Relaxed point defects in SrIn2As2 (P63/mmc)

Each is one defect in a periodic cell, named by the atoms that it adds and removes. Nearby atoms may have rearranged, and its site needn't be the most stable one. Unless it was free, the lattice is the bulk crystal's, which may come from another functional.

One interstitial As atom (As29In28Sr14, charge -3), relaxed in r2SCAN:
71
Lattice="-8.5015 7.3625 0 -10.6268 -3.6812 0 -2.1254 3.6812 18.2193" pbc="T T T"
Sr -12.761 -0.099 0.022
Sr -8.426 0.013 0.014
Sr -14.861 3.646 0
Sr -6.43 3.698 0
Sr -8.584 7.358 0.22
As -10.851 5.852 1.693
As -4.352 2.408 1.814
As -6.306 -1.249 1.946
As -10.452 -1.129 1.938
As -12.8 2.277 1.936
As -16.928 2.437 1.997
As -8.562 2.559 1.978
In -14.889 1.06 3.119
In -6.466 1.255 3.087
In -12.799 4.704 3.107
In -16.879 4.894 3.145
In -8.633 5.208 3.122
In -10.593 1.272 3.155
In -3.341 0.45 3.51
As -0.678 0.935 3.566
In -14.836 1.238 5.929
In -6.301 1.279 5.903
In -8.488 4.938 5.923
In -16.945 4.984 5.939
In -12.656 5.035 5.898
In -10.571 1.257 5.966
In -1.981 1.311 6.004
As -12.708 2.498 7.096
As -8.447 2.489 7.136
As -14.771 6.193 7.113
As -6.328 6.169 7.083
As -4.231 2.5 7.172
As -10.55 6.143 7.213
As -10.459 -1.146 7.256
Sr -12.684 0.036 9.049
Sr -14.821 3.714 9.036
Sr -8.38 0.055 9.125
Sr -10.575 3.676 9.093
Sr -6.344 3.734 9.086
Sr -12.686 7.401 9.096
Sr -8.428 7.388 9.086
As -14.814 1.244 11.048
As -10.573 1.231 11.069
As -6.323 1.253 11.101
As -16.946 4.91 11.067
As -12.705 4.918 11.055
As -8.444 4.934 11.09
As -10.577 8.627 11.057
In -12.69 2.457 12.239
In -8.46 2.471 12.25
In -4.182 2.479 12.249
In -14.814 6.126 12.242
In -10.579 6.159 12.241
In -19.064 6.133 12.252
In -6.292 6.141 12.257
In -12.718 2.367 15.039
In -8.547 2.413 15.044
In -4.246 2.422 15.046
In -14.874 6.056 15.034
In -10.64 6.144 15.046
In -19.115 6.1 15.062
In -6.339 6.1 15.059
As -12.745 4.809 16.197
As -17.002 4.865 16.24
As -8.516 4.899 16.18
As -4.221 4.862 16.226
As -14.914 8.537 16.157
As -10.642 1.172 16.271
As -10.643 8.61 16.251
Sr -6.402 3.641 18.107
Sr -12.802 7.208 18.096

One interstitial As atom (As29In28Sr14, charge +2, atomic moments summing to 0.5 μB), relaxed in r2SCAN:
71
Lattice="-8.5015 7.3625 0 -10.6268 -3.6812 0 -2.1254 3.6812 18.2193" pbc="T T T"
As -17.075 2.285 1.895
As -4.056 2.476 1.911
As -12.943 2.55 1.869
As -10.629 -1.155 2.035
As -6.459 -1.148 1.975
As -8.527 2.356 1.98
As -10.658 6.076 1.955
As -8.49 0.03 3.047
In -2.114 1.141 3.214
In -14.913 1.222 3.163
In -11.067 1.391 3.249
In -6.022 1.424 3.237
In -8.585 4.841 3.197
In -12.794 4.963 3.2
In -17.072 4.503 3.252
In -14.916 1.21 5.967
In -10.693 1.229 6.016
In -6.39 1.224 6.015
In -2.176 1.183 5.993
In -17.042 4.874 6.025
In -12.784 4.88 5.986
In -8.548 4.902 5.982
As -10.658 -1.239 7.078
As -8.531 2.428 7.082
As -4.256 2.45 7.142
As -14.912 6.126 7.085
As -10.662 6.103 7.143
As -6.405 6.095 7.135
As -12.812 2.446 7.151
Sr -12.776 -0.014 9.139
Sr -8.534 -0.018 9.13
Sr -14.916 3.665 9.141
Sr -10.657 3.659 9.134
Sr -6.405 3.656 9.132
Sr -12.778 7.342 9.127
Sr -8.537 7.34 9.125
As -14.907 1.2 11.085
As -10.651 1.204 11.086
As -6.4 1.207 11.079
As -17.037 4.892 11.079
As -12.783 4.895 11.085
As -8.526 4.887 11.081
As -10.658 8.573 11.076
In -12.775 2.436 12.228
In -8.516 2.43 12.237
In -19.154 6.109 12.243
In -14.903 6.119 12.237
In -10.641 6.12 12.233
In -6.391 6.116 12.238
In -4.267 2.428 12.255
In -12.786 2.443 15.003
In -8.521 2.423 15.015
In -4.267 2.427 15.043
In -19.167 6.102 15.022
In -14.909 6.141 15.016
In -10.627 6.137 15.009
In -6.379 6.117 15.016
As -12.775 4.916 16.148
As -10.686 1.204 16.167
As -17.036 4.897 16.185
As -8.513 4.881 16.163
As -4.269 4.893 16.201
As -14.917 8.577 16.218
As -10.651 8.562 16.23
Sr -10.663 3.669 18.026
Sr -14.864 3.727 18.061
Sr -6.385 3.679 18.139
Sr -12.801 7.343 18.149
Sr -8.495 7.281 18.11
Sr -17.111 7.367 18.092
Sr -2.171 3.659 18.159

Sr in place of one In atom (As28In27Sr15, charge +1), loosely relaxed in r2SCAN:
70
Lattice="-8.5015 7.3625 0 -10.6268 -3.6812 0 -2.1254 3.6812 18.2193" pbc="T T T"
Sr -12.734 0 0.037
Sr -8.509 0.027 0.038
Sr -4.251 0.003 0
Sr -10.64 3.673 0.036
Sr -0.091 0.052 0.089
Sr -6.364 3.585 0.083
Sr -14.787 3.741 0.09
As -17.001 2.459 1.923
As -10.625 -1.212 1.995
As -6.378 -1.204 1.984
As -4.239 2.446 1.986
As -12.744 2.453 1.996
As -8.51 2.46 1.991
As -10.646 6.134 1.986
In -14.9 1.23 3.148
In -17.005 4.901 3.148
In -8.507 4.927 3.149
In -10.632 1.235 3.183
In -6.384 1.242 3.172
In -2.134 1.225 3.173
In -12.773 4.916 3.177
In -14.893 1.226 5.937
In -17.009 4.894 5.937
In -8.506 4.913 5.939
In -10.629 1.222 5.957
In -6.387 1.226 5.952
In -2.136 1.23 5.951
In -12.763 4.906 5.956
As -10.619 -1.236 7.089
As -12.75 2.441 7.089
As -8.498 2.458 7.097
As -4.252 2.458 7.097
As -14.888 6.129 7.094
As -10.625 6.14 7.093
As -6.375 6.131 7.102
Sr -12.736 -0.011 9.08
Sr -8.511 -0.009 9.086
Sr -14.853 3.664 9.074
Sr -10.62 3.695 9.076
Sr -6.376 3.676 9.08
Sr -12.769 7.355 9.077
Sr -8.497 7.371 9.086
As -10.626 1.269 11.033
As -16.939 4.878 11.018
As -10.666 8.566 11.029
As -14.867 1.202 11.07
As -6.396 1.226 11.074
As -12.742 4.902 11.07
As -8.485 4.923 11.073
In -4.242 2.421 12.193
In -12.724 2.452 12.185
In -8.52 2.47 12.19
In -14.866 6.115 12.186
In -10.624 6.144 12.188
In -6.331 6.147 12.184
Sr -19.1 6.113 12.72
In -12.832 2.492 14.985
In -8.411 2.462 14.99
In -4.279 2.517 14.994
In -10.605 6.047 14.987
In -6.398 6.064 14.987
In -14.794 6.198 14.984
In -19.125 6.145 15.987
As -10.637 1.316 16.177
As -16.931 4.876 16.168
As -12.756 4.911 16.223
As -8.508 4.882 16.225
As -4.269 4.928 16.227
As -10.695 8.54 16.18
As -14.85 8.599 16.226

Sr in place of one As atom (As27In28Sr15, charge +1), relaxed in r2SCAN:
70
Lattice="-8.5015 7.3625 0 -10.6268 -3.6812 0 -2.1254 3.6812 18.2193" pbc="T T T"
Sr -6.388 3.77 0.038
As -6.479 -1.115 1.889
As -8.563 2.546 1.923
As -10.269 6.384 1.854
As -4.264 2.536 1.965
As -12.675 2.591 1.955
As -17.089 2.673 2.011
In -10.625 0.936 2.744
In -14.82 1.346 3.131
In -6.5 1.312 3.102
In -12.711 5.125 3.055
In -8.461 4.896 3.188
Sr -10.541 -2.438 3.547
In -3.253 0.576 3.541
In -15.641 4.352 3.709
In -10.669 1.274 5.629
In -14.906 1.231 5.933
In -6.439 1.26 5.918
In -12.898 4.881 5.901
In -8.544 4.896 5.983
In -2.32 1.15 6.109
In -16.9 4.881 6.14
As -10.686 -1.261 6.881
As -12.747 2.426 7.03
As -8.585 2.418 7.062
As -10.702 6.057 7.143
As -4.345 2.479 7.166
As -6.389 6.081 7.182
As -14.846 6.213 7.203
Sr -12.765 0.014 9.06
Sr -8.545 0.016 9.076
Sr -14.864 3.674 9.091
Sr -10.664 3.655 9.104
Sr -6.436 3.66 9.138
Sr -8.528 7.356 9.073
Sr -12.757 7.377 9.178
As -17.014 4.92 11.038
As -14.89 1.236 11.06
As -10.638 1.229 11.068
As -6.405 1.225 11.09
As -12.773 4.915 11.088
As -8.525 4.926 11.061
As -10.624 8.616 11.081
In -12.76 2.456 12.227
In -8.508 2.477 12.236
In -4.258 2.472 12.229
In -19.107 6.146 12.226
In -14.899 6.134 12.249
In -10.629 6.144 12.229
In -6.383 6.155 12.219
In -12.732 2.541 15.004
In -4.241 2.513 15.016
In -8.442 2.555 15.019
In -19.074 6.194 15.007
In -14.876 6.196 15.041
In -10.598 6.153 15.009
In -6.367 6.222 15.018
As -10.597 8.614 16.134
As -10.582 1.332 16.152
As -17.002 4.971 16.237
As -12.75 4.976 16.202
As -8.473 4.99 16.218
As -4.244 5.001 16.186
As -14.865 8.661 16.204
Sr -12.674 0.015 17.863
Sr -10.61 3.813 18.129
Sr -14.894 3.79 18.187
Sr -6.333 3.761 18.186
Sr -16.997 7.453 18.191
Sr -12.733 7.477 18.172

Sr in place of one As atom (As27In28Sr15, charge +3), loosely relaxed in r2SCAN:
70
Lattice="-8.5015 7.3625 0 -10.6268 -3.6812 0 -2.1254 3.6812 18.2193" pbc="T T T"
As -16.907 2.303 1.917
As -4.245 2.38 1.935
As -10.591 5.925 1.897
As -6.404 -1.313 1.972
As -12.649 2.204 2.02
As -8.595 2.282 2
In -2.271 0.924 3.048
In -17.04 4.729 2.971
In -12.82 4.834 3.107
In -8.368 4.867 3.096
In -14.828 1.109 3.182
In -6.401 1.169 3.157
Sr -10.786 -0.265 3.545
In -10.596 2.932 3.818
In -16.98 4.905 5.828
In -6.394 1.249 5.942
In -2.2 1.224 5.894
In -8.503 4.922 5.946
In -14.907 1.235 5.956
In -12.777 4.931 5.959
In -10.64 1.517 6.321
As -10.638 -1.125 6.867
As -14.912 6.146 7.036
As -4.256 2.459 7.092
As -10.623 6.159 7.056
As -6.387 6.189 7.062
As -12.863 2.549 7.229
As -8.402 2.549 7.237
Sr -12.781 0.016 9.132
Sr -8.484 0.022 9.123
Sr -12.765 7.365 9.114
Sr -8.51 7.383 9.104
Sr -14.923 3.732 9.201
Sr -10.63 3.746 9.202
Sr -6.333 3.731 9.187
As -14.865 1.245 11.108
As -10.622 1.23 11.056
As -6.367 1.226 11.081
As -17.036 4.934 11.094
As -12.759 4.928 11.111
As -8.492 4.934 11.104
As -10.631 8.598 11.063
In -12.722 2.459 12.247
In -8.489 2.451 12.231
In -4.236 2.456 12.245
In -19.144 6.155 12.25
In -14.88 6.148 12.258
In -10.618 6.157 12.251
In -6.363 6.154 12.258
In -12.711 2.344 15.023
In -8.485 2.35 15.021
In -4.238 2.359 15.025
In -14.869 6.048 15.033
In -10.609 6.045 15.027
In -19.136 6.063 15.032
In -6.329 6.062 15.035
As -10.613 1.135 16.233
As -17.022 4.839 16.193
As -12.742 4.785 16.201
As -8.474 4.823 16.17
As -4.215 4.808 16.205
As -14.87 8.503 16.196
As -10.623 8.499 16.203
Sr -14.971 3.594 18.036
Sr -10.537 3.609 18.057
Sr -6.353 3.586 18.137
Sr -12.76 7.205 18.103
Sr -10.604 10.9 18.143
Sr -8.53 7.24 18.151
Sr -16.949 7.272 18.186

Sr in place of one As atom (As27In28Sr15, charge -1), loosely relaxed in r2SCAN:
70
Lattice="-8.5015 7.3625 0 -10.6268 -3.6812 0 -2.1254 3.6812 18.2193" pbc="T T T"
Sr -12.774 -0.001 0.163
Sr -8.505 0.022 0.185
Sr -8.487 7.358 0.164
As -6.189 -1.175 1.902
As -16.871 2.335 1.908
As -4.45 2.413 1.9
As -12.898 2.573 1.928
As -8.46 2.638 1.922
As -10.65 5.951 1.933
In -2.255 1.161 2.683
In -10.663 1.33 2.692
In -16.871 4.888 2.687
In -14.851 1.127 3.139
In -6.497 1.226 3.129
In -8.432 5.01 3.136
In -12.75 4.901 3.196
Sr -10.63 -1.256 4.152
In -2.366 1.095 5.842
In -10.653 1.479 5.831
In -14.874 1.182 5.948
In -6.439 1.229 5.938
In -16.768 4.793 5.851
In -8.481 4.958 5.944
In -12.764 4.909 5.986
As -10.622 -1.226 7.138
As -8.503 2.512 7.145
As -4.32 2.427 7.161
As -12.792 2.471 7.167
As -10.63 6.099 7.17
As -6.328 6.106 7.166
As -14.832 6.164 7.181
Sr -12.754 -0.015 9.061
Sr -8.511 0.008 9.066
Sr -14.884 3.707 9.129
Sr -10.635 3.666 9.123
Sr -6.388 3.685 9.144
Sr -12.73 7.364 9.144
Sr -8.49 7.374 9.074
As -14.872 1.237 11.084
As -10.633 1.213 11.08
As -6.382 1.221 11.112
As -17.008 4.915 11.115
As -12.741 4.906 11.108
As -8.511 4.921 11.117
As -10.614 8.595 11.115
In -12.735 2.446 12.258
In -8.511 2.45 12.258
In -4.24 2.47 12.254
In -19.113 6.148 12.29
In -14.86 6.125 12.271
In -10.622 6.144 12.295
In -6.361 6.133 12.279
In -12.737 2.449 15.049
In -8.534 2.443 15.047
In -4.228 2.491 15.04
In -14.838 6.1 15.055
In -10.633 6.129 15.09
In -6.354 6.117 15.078
In -19.111 6.154 15.086
As -16.971 4.897 16.225
As -8.52 4.875 16.225
As -14.875 8.589 16.152
As -10.642 8.624 16.225
As -10.665 1.25 16.274
As -12.748 4.855 16.273
As -4.207 4.927 16.264
Sr -6.338 3.664 18.133
Sr -12.785 7.344 18.139
Sr -16.999 7.396 18.133
Sr -8.511 7.366 18.11

Sr in place of one As atom (As27In28Sr15, charge +2, atomic moments summing to 0.4 μB), relaxed in r2SCAN:
70
Lattice="-8.5015 7.3625 0 -10.6268 -3.6812 0 -2.1254 3.6812 18.2193" pbc="T T T"
As -6.345 -1.13 1.892
As -12.712 2.535 1.935
As -8.578 2.532 1.918
As -4.313 2.569 1.919
As -10.435 6.326 1.928
As -17.108 2.679 1.984
In -10.643 0.902 2.762
In -14.868 1.342 3.127
In -6.513 1.309 3.107
In -12.629 5.004 3.076
In -8.476 4.886 3.182
In -3.253 0.759 3.536
Sr -10.562 -2.479 3.601
In -15.739 4.426 3.632
In -10.658 1.289 5.626
In -14.897 1.255 5.934
In -6.423 1.269 5.926
In -12.792 4.92 5.924
In -8.523 4.902 5.981
In -2.313 1.168 6.159
In -16.855 4.87 6.169
As -10.652 -1.254 6.853
As -12.731 2.444 7.017
As -8.571 2.426 7.05
As -4.341 2.504 7.169
As -10.653 6.086 7.166
As -6.376 6.088 7.181
As -14.806 6.213 7.18
Sr -12.755 0.029 9.071
Sr -8.52 0.022 9.089
Sr -14.846 3.681 9.111
Sr -10.65 3.661 9.119
Sr -8.509 7.366 9.116
Sr -6.431 3.669 9.163
Sr -12.751 7.385 9.201
As -17.004 4.927 11.047
As -14.879 1.242 11.059
As -10.631 1.23 11.062
As -6.399 1.231 11.1
As -12.759 4.92 11.088
As -8.518 4.928 11.073
As -10.617 8.624 11.081
In -12.748 2.46 12.226
In -8.509 2.475 12.239
In -4.25 2.481 12.225
In -14.886 6.135 12.248
In -19.103 6.153 12.23
In -10.624 6.152 12.23
In -6.372 6.156 12.219
In -12.733 2.528 15.001
In -8.471 2.534 15.021
In -4.253 2.512 15.004
In -19.097 6.191 15.011
In -14.877 6.185 15.035
In -10.614 6.153 15.007
In -6.373 6.213 15.013
As -10.623 8.617 16.14
As -10.613 1.312 16.178
As -17.013 4.962 16.222
As -12.751 4.958 16.204
As -8.491 4.978 16.205
As -4.244 4.993 16.179
As -14.874 8.652 16.19
Sr -12.728 -0.01 17.908
Sr -14.902 3.778 18.147
Sr -10.6 3.782 18.135
Sr -6.337 3.762 18.123
Sr -17.002 7.438 18.15
Sr -12.764 7.438 18.141
Sr -8.545 7.446 18.2

In in place of one As atom (As27In29Sr14, charge +4), relaxed in r2SCAN:
70
Lattice="-8.5015 7.3625 0 -10.6268 -3.6812 0 -2.1254 3.6812 18.2193" pbc="T T T"
As -6.358 -1.223 1.946
As -12.773 2.431 1.899
As -16.988 2.451 1.909
As -8.509 2.484 1.909
As -4.278 2.474 1.926
As -10.588 6.135 1.916
In -14.873 1.213 3.139
In -6.441 1.234 3.138
In -12.71 4.89 3.116
In -8.475 4.96 3.14
In -2.505 1.032 3.215
In -10.637 1.701 3.225
In -16.613 4.682 3.237
In -10.62 -1.211 4.061
In -14.891 1.224 5.919
In -6.416 1.243 5.919
In -12.761 4.906 5.914
In -8.509 4.922 5.921
In -2.3 1.141 6.053
In -10.649 1.412 6.058
In -16.878 4.822 6.073
As -10.639 -1.222 6.888
As -12.804 2.481 7.115
As -8.48 2.489 7.115
As -4.307 2.474 7.11
As -10.634 6.096 7.11
As -6.374 6.091 7.12
As -14.841 6.163 7.086
Sr -12.788 0.01 9.126
Sr -8.479 0.015 9.126
Sr -8.51 7.333 9.14
Sr -14.884 3.683 9.17
Sr -10.641 3.683 9.167
Sr -6.389 3.681 9.188
Sr -12.758 7.358 9.171
As -10.631 1.212 11.044
As -14.876 1.225 11.073
As -6.379 1.219 11.091
As -17.019 4.92 11.065
As -12.758 4.906 11.082
As -8.508 4.908 11.095
As -10.623 8.596 11.068
In -12.737 2.444 12.222
In -8.509 2.438 12.229
In -4.239 2.459 12.232
In -19.125 6.142 12.227
In -14.875 6.124 12.237
In -10.63 6.137 12.229
In -6.365 6.14 12.224
In -12.734 2.449 14.998
In -8.49 2.44 15.006
In -4.243 2.458 15.005
In -14.855 6.136 15.013
In -10.615 6.111 15.002
In -6.333 6.148 14.998
In -19.13 6.154 15.002
As -8.472 4.91 16.15
As -10.644 1.244 16.209
As -17.011 4.922 16.16
As -12.744 4.878 16.206
As -4.223 4.917 16.203
As -14.871 8.593 16.169
As -10.625 8.572 16.153
Sr -14.97 3.722 18.044
Sr -10.527 3.741 18.048
Sr -10.619 10.933 18.039
Sr -6.351 3.675 18.1
Sr -12.769 7.349 18.081
Sr -17.001 7.389 18.09
Sr -8.504 7.365 18.085

In in place of one As atom (As27In29Sr14, charge -2), relaxed in r2SCAN:
70
Lattice="-8.5015 7.3625 0 -10.6268 -3.6812 0 -2.1254 3.6812 18.2193" pbc="T T T"
Sr -12.788 0.017 0.007
Sr -8.466 0.035 0.04
Sr -4.215 0.004 0.043
Sr -14.894 3.71 0.04
Sr -10.641 3.659 0.045
Sr -6.378 3.684 0.033
Sr -8.494 7.329 0.011
In -10.636 -1.219 1.914
As -6.318 -1.191 1.993
As -16.946 2.422 1.997
As -4.305 2.422 1.994
As -12.812 2.504 2.001
As -8.502 2.523 2.006
As -10.637 6.078 1.999
In -10.667 1.246 3.097
In -2.143 1.219 3.106
In -16.989 4.925 3.089
In -14.877 1.183 3.159
In -6.423 1.25 3.16
In -12.767 4.918 3.169
In -8.479 4.948 3.152
In -2.188 1.192 5.902
In -10.648 1.293 5.894
In -16.959 4.884 5.889
In -14.886 1.223 5.964
In -6.39 1.238 5.964
In -12.768 4.915 5.965
In -8.505 4.915 5.957
As -10.628 -1.226 7.058
As -12.776 2.469 7.163
As -8.496 2.469 7.156
As -4.263 2.459 7.165
As -10.626 6.113 7.164
As -6.369 6.124 7.157
As -14.865 6.154 7.163
Sr -12.737 -0.003 9.058
Sr -8.517 -0.003 9.056
Sr -14.887 3.691 9.101
Sr -10.63 3.672 9.102
Sr -6.375 3.682 9.11
Sr -12.743 7.362 9.098
Sr -8.5 7.376 9.055
As -14.866 1.226 11.092
As -10.627 1.223 11.09
As -6.382 1.216 11.08
As -17.012 4.912 11.082
As -12.755 4.903 11.102
As -8.504 4.914 11.083
As -10.623 8.591 11.077
In -12.738 2.449 12.289
In -4.242 2.446 12.255
In -8.488 2.454 12.258
In -19.124 6.132 12.265
In -14.876 6.134 12.265
In -10.614 6.138 12.262
In -6.365 6.136 12.254
In -6.365 6.136 15.05
In -8.484 2.447 15.056
In -4.248 2.447 15.053
In -12.739 2.453 15.092
In -19.12 6.141 15.059
In -14.866 6.139 15.061
In -10.618 6.132 15.056
As -10.612 1.226 16.222
As -17.014 4.917 16.22
As -12.754 4.917 16.214
As -8.489 4.908 16.215
As -4.26 4.898 16.209
As -14.876 8.587 16.234
As -10.632 8.578 16.221

In in place of one As atom (As27In29Sr14, charge +1, atomic moments summing to 0.5 μB), loosely relaxed in r2SCAN:
70
Lattice="-8.5015 7.3625 0 -10.6268 -3.6812 0 -2.1254 3.6812 18.2193" pbc="T T T"
Sr -12.823 0.044 0.004
Sr -8.444 0.069 0.016
Sr -8.509 7.264 0.025
As -6.351 -1.208 1.983
As -16.932 2.375 1.966
As -4.295 2.414 1.969
As -12.828 2.5 1.973
As -8.476 2.55 1.959
As -10.655 6.025 1.981
In -10.635 -1.219 2.443
In -2.309 1.045 3.125
In -10.643 1.454 3.086
In -16.811 4.738 3.134
In -14.854 1.154 3.18
In -6.441 1.238 3.162
In -12.788 4.886 3.184
In -8.475 4.943 3.171
In -2.149 1.223 5.949
In -10.642 1.284 5.913
In -14.886 1.225 5.968
In -6.399 1.239 5.951
In -17.016 4.911 5.959
In -12.77 4.912 5.97
In -8.51 4.913 5.958
As -10.636 -1.202 7.064
As -4.263 2.445 7.12
As -12.762 2.461 7.133
As -8.499 2.467 7.126
As -14.888 6.147 7.112
As -10.632 6.138 7.122
As -6.375 6.143 7.122
Sr -12.753 0.001 9.103
Sr -8.507 0.009 9.109
Sr -14.876 3.691 9.123
Sr -10.622 3.683 9.117
Sr -6.38 3.691 9.122
Sr -12.751 7.366 9.127
Sr -8.5 7.377 9.108
As -14.871 1.234 11.091
As -10.627 1.231 11.098
As -6.371 1.233 11.111
As -17.001 4.916 11.114
As -12.742 4.914 11.1
As -8.495 4.919 11.115
As -10.623 8.595 11.114
In -12.741 2.459 12.26
In -8.495 2.457 12.264
In -4.235 2.47 12.269
In -19.115 6.146 12.273
In -14.855 6.137 12.269
In -10.613 6.141 12.275
In -6.352 6.137 12.273
In -8.504 2.442 15.063
In -12.749 2.457 15.055
In -4.238 2.475 15.064
In -14.852 6.131 15.059
In -10.619 6.118 15.071
In -6.34 6.137 15.071
In -19.132 6.159 15.073
As -17 4.919 16.219
As -8.489 4.896 16.219
As -14.874 8.591 16.21
As -10.631 8.587 16.223
As -10.661 1.249 16.267
As -12.752 4.882 16.258
As -4.221 4.919 16.274
Sr -6.352 3.661 18.208
Sr -12.778 7.339 18.191
Sr -17.012 7.394 18.19
Sr -8.492 7.353 18.177

As in place of one Sr atom (As29In28Sr13, charge +1), loosely relaxed in r2SCAN:
70
Lattice="-8.5015 7.3625 0 -10.6268 -3.6812 0 -2.1254 3.6812 18.2193" pbc="T T T"
As -8.407 6.727 0.085
As -10.413 6.197 1.838
As -10.62 -1.191 1.925
As -6.36 -1.223 1.948
As -12.755 2.441 1.946
As -17.203 2.496 1.889
As -8.507 2.441 1.952
As -4.247 2.435 1.965
In -14.853 1.189 3.105
In -10.622 1.189 3.145
In -6.398 1.224 3.139
In -2.053 1.265 3.099
In -12.761 4.886 3.082
In -17.059 4.951 3.101
In -8.536 4.817 3.218
In -10.63 1.242 5.93
In -6.407 1.24 5.929
In -2.13 1.224 5.907
In -14.946 1.267 5.94
In -17.016 4.907 5.91
In -12.713 4.953 5.917
In -8.521 4.905 5.997
As -12.773 2.482 7.044
As -10.625 -1.229 7.086
As -8.507 2.454 7.141
As -4.257 2.476 7.057
As -14.865 6.132 7.062
As -10.627 6.162 7.132
As -6.392 6.158 7.126
Sr -12.75 0.022 9.064
Sr -8.502 -0.002 9.096
Sr -14.87 3.701 9.122
Sr -10.632 3.69 9.114
Sr -6.382 3.694 9.124
Sr -12.767 7.38 9.101
Sr -8.501 7.38 9.125
As -14.867 1.235 11.085
As -10.63 1.232 11.073
As -6.383 1.244 11.104
As -16.996 4.917 11.092
As -12.735 4.929 11.133
As -8.518 4.922 11.147
As -10.633 8.625 11.077
In -19.116 6.148 12.245
In -8.512 2.445 12.289
In -12.732 2.451 12.282
In -4.242 2.466 12.263
In -6.354 6.145 12.276
In -14.869 6.15 12.272
In -10.617 6.211 12.267
In -19.058 6.177 15.039
In -12.756 2.389 15.079
In -8.557 2.39 15.102
In -4.29 2.52 15.064
In -14.873 6.128 15.06
In -10.612 6.066 15.099
In -6.334 6.104 15.067
As -17.001 4.895 16.232
As -12.755 4.887 16.218
As -8.497 4.889 16.233
As -14.883 8.584 16.232
As -10.71 1.162 16.32
As -4.235 4.896 16.272
As -10.616 8.75 16.298
Sr -14.859 3.636 18.191
Sr -10.648 3.644 18.2
Sr -6.346 3.681 18.183
Sr -12.757 7.341 18.19
Sr -8.494 7.337 18.201
Sr -17.028 7.359 18.188

As in place of one Sr atom (As29In28Sr13, charge -1), relaxed in r2SCAN:
70
Lattice="-8.5015 7.3625 0 -10.6268 -3.6812 0 -2.1254 3.6812 18.2193" pbc="T T T"
Sr -6.439 3.684 0.014
As -8.491 6.06 0.232
As -10.626 -1.243 1.938
As -12.716 2.434 1.946
As -6.36 -1.222 1.963
As -8.502 2.397 2.01
As -4.252 2.456 1.962
As -10.562 6.158 1.985
As -17.006 2.457 2.056
In -10.628 1.141 3.142
In -14.82 1.21 3.145
In -6.369 1.211 3.148
In -2.1 1.271 3.111
In -17.031 4.941 3.115
In -12.755 4.871 3.105
In -8.504 4.829 3.188
In -10.636 1.251 5.929
In -6.381 1.25 5.942
In -2.14 1.25 5.917
In -17.01 4.94 5.916
In -12.743 4.93 5.924
In -14.876 1.237 5.951
In -8.508 4.922 5.972
As -10.632 -1.214 7.115
As -12.748 2.48 7.114
As -8.499 2.464 7.132
As -4.25 2.47 7.131
As -14.864 6.153 7.1
As -10.63 6.163 7.118
As -6.367 6.162 7.109
Sr -12.748 0.022 9.105
Sr -8.508 0.019 9.082
Sr -14.872 3.711 9.093
Sr -10.624 3.707 9.101
Sr -6.383 3.711 9.102
Sr -12.751 7.381 9.111
Sr -8.501 7.385 9.097
As -6.395 1.241 11.053
As -14.885 1.27 11.061
As -10.622 1.268 11.062
As -16.996 4.938 11.053
As -12.748 4.932 11.106
As -8.514 4.939 11.082
As -10.628 8.619 11.093
In -4.273 2.491 12.219
In -19.1 6.176 12.23
In -12.74 2.467 12.28
In -8.482 2.486 12.274
In -14.875 6.161 12.265
In -10.616 6.172 12.283
In -6.387 6.175 12.258
In -4.356 2.564 14.999
In -6.36 6.142 15.048
In -19.057 6.234 15.016
In -12.749 2.405 15.082
In -8.549 2.444 15.072
In -14.889 6.143 15.069
In -10.614 6.136 15.095
As -10.664 8.751 16.04
As -10.636 1.231 16.246
As -17.029 4.921 16.231
As -12.759 4.901 16.208
As -8.499 4.919 16.236
As -4.285 4.936 16.208
As -14.887 8.599 16.227
Sr -14.853 3.63 18.187
Sr -10.651 3.622 18.203
Sr -6.305 3.687 18.201
Sr -12.692 7.349 18.192
Sr -17.062 7.359 18.216

As in place of one Sr atom (As29In28Sr13, charge -3), loosely relaxed in r2SCAN:
70
Lattice="-8.5015 7.3625 0 -10.6268 -3.6812 0 -2.1254 3.6812 18.2193" pbc="T T T"
Sr -12.737 -0.065 0.006
Sr -8.492 -0.056 0.007
Sr -3.907 -0.089 0.006
Sr -14.942 3.677 0.023
Sr -10.705 3.607 0.081
As -4.286 2.473 1.942
As -10.643 -1.254 1.982
As -6.355 -1.232 1.984
As -12.774 2.418 2.044
As -8.497 2.413 2.023
As -16.948 2.455 2.052
As -10.688 6.13 2.264
In -6.36 1.219 3.129
In -17.03 4.905 3.118
In -8.483 4.919 3.084
In -10.635 1.15 3.153
In -14.907 1.224 3.195
In -2.172 1.283 3.168
In -12.812 4.87 3.228
In -6.362 1.248 5.942
In -10.624 1.263 5.944
In -17.003 4.942 5.929
In -8.478 4.93 5.895
In -14.854 1.22 5.98
In -2.145 1.291 5.955
In -12.792 4.906 6.002
As -10.619 -1.197 7.148
As -8.479 2.481 7.125
As -10.623 6.167 7.103
As -6.358 6.167 7.137
As -12.73 2.451 7.185
As -4.256 2.464 7.198
As -14.883 6.174 7.165
Sr -12.745 0.015 9.14
Sr -8.504 0.048 9.083
Sr -14.855 3.702 9.087
Sr -10.607 3.726 9.072
Sr -6.37 3.716 9.105
Sr -12.733 7.384 9.129
Sr -8.501 7.392 9.082
As -10.607 1.296 11.037
As -16.967 4.943 10.995
As -8.493 4.936 11.035
As -6.388 1.244 11.052
As -14.881 1.28 11.066
As -12.736 4.934 11.076
As -10.608 8.621 11.126
In -19.042 6.201 12.197
In -14.862 6.156 12.247
In -6.394 6.2 12.239
In -12.728 2.479 12.269
In -8.471 2.5 12.282
In -4.281 2.505 12.276
In -10.589 6.139 12.271
In -18.955 6.229 14.967
In -6.365 6.167 15.028
In -12.716 2.411 15.072
In -8.533 2.45 15.092
In -4.296 2.533 15.077
In -10.546 6.042 15.066
In -14.846 6.121 15.057
As -10.542 8.656 15.743
As -4.279 4.991 16.129
As -10.627 1.216 16.243
As -16.97 4.925 16.237
As -12.725 4.887 16.206
As -14.888 8.572 16.199
As -8.432 4.907 16.29
As -11.191 9.634 17.961
Sr -8.762 7.599 18.13
